Relaxed structures: Pm-3m LiTl(111) on P63/mmc Co(0001)

1 cell of LiTl(111) on 4 of Co(0001), with [01-1] along [11-20]; the film is strained by +1.7% and +1.7% in the plane and −0.4% along its normal. The learned potential PET-MAD placed the film on the substrate, for up to three pairs of terminations. DFT then relaxed up to 6 Å on each side of the interface, with the rest of the substrate held and the rest of the film rigid, and the same atoms of each slab alone.

The interface (24 Co, 6 Li and 6 Tl atoms), relaxed in r2SCAN+rVV10:
36
Lattice="4.9325 0 0 -2.4663 4.2717 0 0 0 35.84" pbc="T T F"
Co 0 1.424 6.888
Co 2.466 1.424 6.888
Co -1.233 3.56 6.888
Co 1.233 3.56 6.888
Co 1.233 0.712 8.889
Co 3.699 0.712 8.889
Co 0 2.848 8.889
Co 2.466 2.848 8.889
Co 0 1.424 10.89
Co 2.466 1.424 10.89
Co -1.233 3.56 10.89
Co 1.233 3.56 10.89
Co 3.705 0.71 12.845
Co 1.238 0.709 12.851
Co 0.005 2.846 12.851
Co 2.472 2.847 12.852
Co -0.012 1.43 14.909
Co 2.462 1.43 14.909
Co -1.241 3.567 14.91
Co 1.225 3.572 14.909
Co 1.234 0.718 16.832
Co 0.004 2.85 16.83
Co 2.461 2.848 16.831
Co 3.702 0.712 16.892
Li -1.242 3.567 18.9
Tl 1.23 2.117 19.205
Li 3.692 0.676 19.88
Tl -1.197 3.291 21.486
Li 1.264 1.854 22.073
Tl 3.711 0.46 23.134
Li -1.235 3.325 24.242
Tl 1.233 1.896 25.277
Li 3.7 0.472 26.086
Tl -1.229 3.321 27.343
Li 1.238 1.899 28.106
Tl 3.702 0.474 29.01

The strained slab of Pm-3m LiTl(111) alone (6 Li and 6 Tl atoms), relaxed in r2SCAN+rVV10:
12
Lattice="4.9325 0 0 -2.4663 4.2717 0 0 0 24" pbc="T T F"
Li -1.236 3.334 6.723
Tl 1.218 1.915 7.64
Li 3.711 0.477 8.477
Tl -1.186 3.306 9.541
Li 1.259 1.893 10.593
Tl 3.715 0.477 11.468
Li -1.195 3.316 12.509
Tl 1.273 1.887 13.544
Li 3.74 0.462 14.353
Tl -1.189 3.312 15.61
Li 1.278 1.89 16.373
Tl 3.742 0.464 17.277

The interface (24 Co, 6 Li and 6 Tl atoms), relaxed in r2SCAN+rVV10:
36
Lattice="4.9325 0 0 -2.4663 4.2717 0 0 0 35.84" pbc="T T F"
Co 0 1.424 6.696
Co 2.466 1.424 6.696
Co -1.233 3.56 6.696
Co 1.233 3.56 6.696
Co 1.233 0.712 8.697
Co 3.699 0.712 8.697
Co 0 2.848 8.697
Co 2.466 2.848 8.697
Co 0 1.424 10.699
Co 2.466 1.424 10.699
Co -1.233 3.56 10.699
Co 1.233 3.56 10.699
Co 1.242 0.707 12.658
Co 3.706 0.707 12.659
Co 0.008 2.845 12.659
Co 2.474 2.844 12.654
Co -0.006 1.427 14.707
Co 2.461 1.437 14.721
Co -1.247 3.558 14.721
Co 1.234 3.559 14.723
Co 1.252 0.701 16.633
Co 3.69 0.704 16.633
Co 0.003 2.86 16.632
Co 2.468 2.847 16.716
Tl 0.017 1.415 18.922
Li 0.021 4.26 19.027
Tl 2.498 2.832 20.424
Li -0.005 1.433 21.604
Tl 2.437 0.024 22.395
Li 2.478 2.85 23.419
Tl 0.055 1.4 24.417
Li 0.053 4.247 25.331
Tl 2.521 2.822 26.358
Li 0.056 1.402 27.393
Tl 0.056 4.248 28.273
Li 2.52 2.82 29.151

The strained slab of Pm-3m LiTl(111) alone (6 Li and 6 Tl atoms), relaxed in r2SCAN+rVV10:
12
Lattice="4.9325 0 0 -2.4663 4.2717 0 0 0 24" pbc="T T F"
Tl -0.036 1.442 6.761
Li 0 4.27 7.602
Tl 2.45 2.858 8.401
Li -0.007 1.435 9.692
Tl 2.479 0.002 10.464
Li 2.484 2.849 11.505
Tl 0.027 1.418 12.541
Li 0.025 4.264 13.455
Tl 2.492 2.84 14.483
Li 0.028 1.42 15.518
Tl 0.028 4.266 16.397
Li 2.491 2.838 17.276
